Relaxed structures: P42/mnm ZnF2(110) on P212121 BeO2H2(001)

2 cells of ZnF2(110) on 2 of BeO2H2(001), with [001] along [110]; the film is strained by +1.9% and −4.3% in the plane and +0.1% along its normal. The learned potential PET-MAD placed the film on the substrate, for up to three pairs of terminations. DFT then relaxed up to 6 Å on each side of the interface, with the rest of the substrate held and the rest of the film rigid, and the same atoms of each slab alone.

The interface (20 Be, 48 F, 40 H, 40 O and 24 Zn atoms), relaxed in r2SCAN+rVV10:
172
Lattice="4.4319 4.5644 0 -4.4319 4.5644 0 0 0 50.4" pbc="T T F"
H -0.778 2.675 6.75
H -0.778 7.24 6.75
O -0.562 1.785 7.037
O -0.562 6.35 7.037
Be -1.663 5.698 7.836
Be 2.769 5.698 7.836
H 0.731 1.938 7.874
H 0.731 6.503 7.874
O -1.461 4.243 8.308
O 2.971 4.243 8.308
O 1.567 1.91 8.444
O 1.567 6.474 8.444
H -0.526 4.068 8.517
H 3.905 4.068 8.517
Be -2.363 3.239 9.222
Be 2.069 3.239 9.222
H -3.447 5.046 9.612
H 0.985 5.046 9.612
O -3.608 4.101 9.776
O 0.824 4.101 9.776
O -1.399 2.744 10.447
O -1.399 7.308 10.447
H -1.199 1.801 10.595
H -1.199 6.365 10.595
Be -0.16 3.645 10.994
Be -0.16 8.21 10.994
H 1.632 2.614 11.601
H 1.632 7.178 11.601
O -0.74 4.977 11.708
O 3.692 4.977 11.708
O 0.74 2.695 11.999
O 0.74 7.259 11.999
H -1.632 4.896 12.107
H 2.8 4.896 12.107
Be 0.158 1.366 12.712
Be 0.158 5.93 12.712
H -3.24 4.073 13.104
H 1.192 4.073 13.104
O -3.037 5.019 13.255
O 1.395 5.019 13.255
O -0.821 1.827 13.931
O -0.821 6.392 13.931
H -1.024 2.773 14.082
H -1.024 7.338 14.082
Be -2.058 5.481 14.475
Be 2.374 5.481 14.475
H 0.584 1.95 15.08
H 0.584 6.515 15.08
O -1.476 4.152 15.187
O 2.955 4.152 15.187
O 1.476 1.87 15.478
O 1.476 6.434 15.478
H -0.584 4.232 15.585
H 3.848 4.232 15.585
Be -2.374 3.199 16.191
Be 2.058 3.199 16.191
H -3.408 5.056 16.583
H 1.024 5.056 16.583
O -3.611 4.11 16.734
O 0.821 4.11 16.734
O -1.395 2.737 17.41
O -1.395 7.301 17.41
H -1.192 1.791 17.561
H -1.192 6.355 17.561
Be -0.158 3.648 17.953
Be -0.158 8.212 17.953
H 1.632 2.614 18.558
H 1.632 7.178 18.558
O -0.74 4.977 18.666
O 3.692 4.977 18.666
O 0.74 2.695 18.957
O 0.74 7.259 18.957
H -1.632 4.896 19.064
H 2.8 4.896 19.064
Be 0.15 1.373 19.677
Be 0.141 5.943 19.67
H -3.243 4.085 20.107
H 1.178 4.096 20.111
O -3.057 5.029 20.259
O 1.366 5.041 20.252
O -0.852 1.863 20.864
O -0.863 6.438 20.853
H -0.997 2.812 21.027
H -1.038 7.386 20.986
Be 2.335 5.565 21.44
Be -2.072 5.534 21.455
H 0.528 6.646 22.021
H 0.555 2.024 22.094
O -1.435 4.237 22.194
O 2.968 4.213 22.173
O 1.457 1.926 22.446
O 1.432 6.596 22.379
H 3.81 4.435 22.586
H -0.592 4.384 22.666
Be -2.247 3.222 23.184
Be 2.074 3.226 23.183
H 1.217 5.146 23.511
H -3.365 5.023 23.688
O 1.006 4.242 23.812
F -1.177 2.39 23.929
O -3.149 4.225 24.212
F -1.368 7.067 24.259
Zn -0.011 7.907 25.62
Zn -2.242 5.527 25.745
F 1.223 6.419 25.726
F 0.81 2.288 25.806
Zn 1.1 4.345 25.763
F 3.104 4.748 25.784
Zn -1.204 2.183 25.863
F -0.897 4.197 25.979
F -3.361 4.375 27.032
F -1.161 6.766 26.96
F -1.179 2.149 27.812
F 1.125 4.383 27.755
F 1.293 1.871 29.025
Zn -3.353 4.407 29.038
F -1.366 4.702 29.021
Zn -1.16 6.723 28.999
F 0.822 6.951 29.041
Zn -0.035 3.289 29.062
F 3.523 4.163 29.063
Zn 2.168 5.553 29.079
F -1.152 2.142 30.354
F 1.064 4.425 30.354
F -3.368 4.425 31.045
F -1.152 6.707 31.045
Zn -1.153 2.142 32.357
F 0.833 2.399 32.36
F -0.922 4.168 32.352
Zn 1.063 4.425 32.357
F 3.049 4.681 32.36
Zn -2.259 5.567 32.357
F 1.294 6.45 32.352
Zn -0.043 7.849 32.357
F -3.368 4.425 33.668
F -1.152 6.707 33.668
F -1.152 2.143 34.359
F 1.064 4.425 34.359
F 1.294 1.886 35.667
Zn -0.043 3.285 35.671
F 3.51 4.168 35.667
Zn -3.369 4.425 35.671
F -1.383 4.681 35.674
Zn 2.173 5.567 35.671
Zn -1.153 6.707 35.671
F 0.833 6.963 35.674
F -1.152 2.142 36.983
F 1.064 4.425 36.983
F -3.368 4.425 37.674
F -1.152 6.707 37.674
Zn -2.26 5.566 38.93
Zn -0.044 7.848 38.93
Zn -1.152 2.143 39.036
F 0.838 2.402 38.977
F -0.925 4.166 38.977
Zn 1.064 4.425 39.036
F 3.054 4.684 38.977
F 1.291 6.448 38.977
F -3.372 4.428 40.248
F -1.156 6.71 40.248
F -1.153 2.144 41.026
F 1.063 4.426 41.026
Zn -3.372 4.426 42.196
Zn -1.156 6.708 42.196
F 1.339 1.845 42.424
F 3.555 4.127 42.424
F -1.433 4.723 42.419
F 0.783 7.005 42.419
Zn -0.047 3.284 42.49
Zn 2.169 5.566 42.49
F -1.156 2.142 43.613
F 1.06 4.424 43.613

The strained slab of P42/mnm ZnF2(110) alone (48 F and 24 Zn atoms), relaxed in r2SCAN+rVV10:
72
Lattice="4.4319 4.5644 0 -4.4319 4.5644 0 0 0 33.6" pbc="T T F"
F -3.332 4.506 7.227
F -1.128 6.8 7.225
F 0.663 2.676 8.154
F 2.885 4.963 8.153
Zn -2.364 5.787 8.329
Zn -0.148 8.069 8.329
Zn -1.243 2.36 8.618
Zn 0.983 4.632 8.619
F -0.977 4.364 8.651
F 1.233 6.64 8.652
F -3.585 4.769 9.771
F -1.373 7.056 9.771
F -1.148 2.279 10.556
F 1.069 4.56 10.557
F -1.451 4.896 11.728
F 0.764 7.177 11.729
Zn -3.454 4.653 11.762
Zn -1.238 6.936 11.762
F 1.22 2.095 11.904
Zn -0.117 3.495 11.871
F 3.436 4.378 11.904
Zn 2.099 5.778 11.871
F -1.237 2.365 13.124
F 0.979 4.647 13.124
F -3.452 4.648 13.815
F -1.236 6.93 13.815
Zn -1.237 2.365 15.127
F 0.748 2.622 15.13
F -1.007 4.391 15.123
Zn 0.979 4.647 15.127
F 2.964 4.904 15.13
Zn -2.343 5.79 15.127
F 1.209 6.673 15.123
Zn -0.127 8.072 15.127
F -3.453 4.647 16.439
F -1.237 6.93 16.439
F -1.236 2.366 17.13
F 0.98 4.648 17.13
F 1.209 2.109 18.437
Zn -0.127 3.508 18.441
F 3.425 4.391 18.437
Zn -3.453 4.647 18.441
F -1.468 4.904 18.444
Zn 2.089 5.79 18.441
Zn -1.237 6.93 18.441
F 0.748 7.186 18.444
F -1.237 2.365 19.753
F 0.979 4.647 19.753
F -3.452 4.648 20.444
F -1.236 6.93 20.444
F 0.754 2.625 21.748
F -1.009 4.389 21.747
F 2.97 4.907 21.748
Zn -2.344 5.789 21.7
F 1.206 6.671 21.747
Zn -0.128 8.071 21.7
Zn -1.236 2.366 21.806
Zn 0.98 4.648 21.806
F -3.456 4.651 23.018
F -1.24 6.933 23.018
F -1.237 2.367 23.796
F 0.979 4.649 23.796
Zn -3.456 4.649 24.966
Zn -1.24 6.931 24.966
F 1.255 2.068 25.194
F 3.471 4.35 25.194
F -1.517 4.946 25.189
F 0.699 7.228 25.189
Zn -0.131 3.506 25.26
Zn 2.085 5.789 25.26
F -1.24 2.365 26.384
F 0.976 4.647 26.384

The interface (20 Be, 48 F, 40 H, 40 O and 24 Zn atoms), relaxed in r2SCAN+rVV10:
172
Lattice="4.4319 4.5644 0 -4.4319 4.5644 0 0 0 50.4" pbc="T T F"
H 0.676 1.941 6.506
H 0.676 6.505 6.506
O 1.456 1.761 7.032
O 1.456 6.325 7.032
H -3.327 4.983 7.82
H 1.105 4.983 7.82
Be -2.541 2.905 7.909
Be 1.891 2.905 7.909
O -3.444 4.099 8.268
O 0.988 4.099 8.268
O -1.291 2.715 8.818
O -1.291 7.279 8.818
H -1.019 1.787 8.943
H -1.019 6.351 8.943
Be -0.088 3.678 9.379
Be -0.088 8.243 9.379
O -0.699 4.972 10.118
O 3.733 4.972 10.118
H 1.667 2.579 10.155
H 1.667 7.144 10.155
O 0.749 2.691 10.444
H -1.611 4.883 10.446
H 2.821 4.883 10.446
O 0.749 7.255 10.444
Be 0.156 1.354 11.149
Be 0.156 5.918 11.149
H -3.24 4.073 11.54
H 1.192 4.073 11.54
O -3.037 5.019 11.691
O 1.395 5.019 11.691
O -0.821 1.827 12.367
O -0.821 6.392 12.367
H -1.024 2.773 12.518
H -1.024 7.338 12.518
Be -2.058 5.481 12.91
Be 2.374 5.481 12.91
H 0.584 1.95 13.515
H 0.584 6.515 13.515
O -1.476 4.152 13.623
O 2.955 4.152 13.623
O 1.476 1.87 13.914
O 1.476 6.434 13.914
H -0.584 4.232 14.021
H 3.848 4.232 14.021
Be -2.374 3.199 14.626
Be 2.058 3.199 14.626
H -3.408 5.056 15.019
H 1.024 5.056 15.019
O -3.611 4.11 15.17
O 0.821 4.11 15.17
O -1.395 2.737 15.845
O -1.395 7.301 15.845
H -1.192 1.791 15.997
H -1.192 6.355 15.997
Be -0.158 3.648 16.389
Be -0.158 8.212 16.389
H 1.632 2.614 16.994
H 1.632 7.178 16.994
O -0.74 4.977 17.102
O 3.692 4.977 17.102
O 0.74 2.695 17.393
O 0.74 7.259 17.393
H -1.632 4.896 17.5
H 2.8 4.896 17.5
Be 0.158 1.366 18.105
Be 0.158 5.93 18.105
H -3.24 4.073 18.497
H 1.192 4.073 18.497
O -3.037 5.019 18.649
O 1.395 5.019 18.649
O -0.821 1.827 19.324
O -0.821 6.392 19.324
H -1.006 2.771 19.474
H -1.02 7.334 19.463
Be -2.063 5.492 19.877
Be 2.367 5.503 19.867
H 0.566 6.544 20.515
H 0.602 1.98 20.584
O -1.471 4.166 20.595
O 2.981 4.177 20.587
O 1.51 1.864 20.915
H -0.573 4.279 20.948
H 3.878 4.313 20.915
O 1.473 6.462 20.864
Be -2.287 3.149 21.616
Be 2.164 3.172 21.629
H 1.087 5.069 21.994
H -3.322 5.059 22.111
O 0.95 4.127 22.2
O -3.39 4.128 22.407
O -1.15 2.557 22.583
O -1.113 7.207 22.647
H -1.242 1.722 23.06
H -1.203 6.334 23.074
Be -0.116 3.576 23.274
Be -0.077 8.135 23.402
H -1.96 4.5 23.679
O -1.065 4.742 23.976
H 2.547 4.251 24.144
F 0.796 2.717 24.217
O 3.416 4.65 24.309
F 0.779 7.303 24.583
Zn -1.214 5.029 25.914
F 0.815 4.743 26.013
Zn 1.935 6.27 26.02
Zn 0.901 2.64 26.125
F -1.095 2.967 26.137
F -3.233 5.203 26.073
F -1.531 7.019 26.12
Zn -0.285 8.515 26.064
F 3.107 5.128 27.309
F 0.85 7.34 27.32
F -1.242 5.053 27.99
F 0.92 2.76 28.071
F -1.533 2.536 29.328
Zn -0.184 3.932 29.334
F -3.734 4.809 29.305
Zn 3.144 5.087 29.328
F 1.157 5.335 29.334
Zn -2.367 6.187 29.313
Zn 0.914 7.351 29.327
F -1.071 7.629 29.324
F 0.93 2.791 30.636
F -1.286 5.073 30.636
F 3.145 5.073 31.327
F 0.929 7.355 31.327
Zn 0.931 2.791 32.639
F -1.055 3.047 32.642
F 0.7 4.816 32.634
Zn -1.285 5.073 32.639
F -3.271 5.329 32.642
Zn 2.037 6.215 32.638
F -1.516 7.098 32.634
Zn -0.179 8.498 32.638
F 3.146 5.073 33.95
F 0.93 7.355 33.95
F 0.929 2.791 34.641
F -1.286 5.073 34.641
F -1.516 2.534 35.948
F -3.732 4.816 35.948
Zn -0.179 3.933 35.953
Zn 3.147 5.073 35.953
F 1.161 5.329 35.956
Zn -2.395 6.215 35.953
Zn 0.93 7.355 35.953
F -1.055 7.611 35.956
F 0.93 2.791 37.264
F -1.286 5.073 37.264
F 3.145 5.073 37.955
F 0.929 7.355 37.955
Zn 2.038 6.214 39.211
Zn -0.178 8.496 39.211
Zn 0.93 2.792 39.318
F -1.06 3.05 39.259
F 0.703 4.814 39.259
Zn -1.286 5.074 39.318
F -3.276 5.332 39.259
F -1.513 7.096 39.259
F 3.15 5.076 40.529
F 0.934 7.358 40.529
F 0.931 2.793 41.308
F -1.285 5.075 41.308
Zn 3.15 5.074 42.477
Zn 0.934 7.356 42.477
F -1.561 2.493 42.705
F -3.777 4.775 42.705
F 1.211 5.371 42.7
F -1.005 7.653 42.7
Zn -0.175 3.932 42.772
Zn -2.391 6.214 42.772
F 0.934 2.79 43.895
F -1.282 5.072 43.895
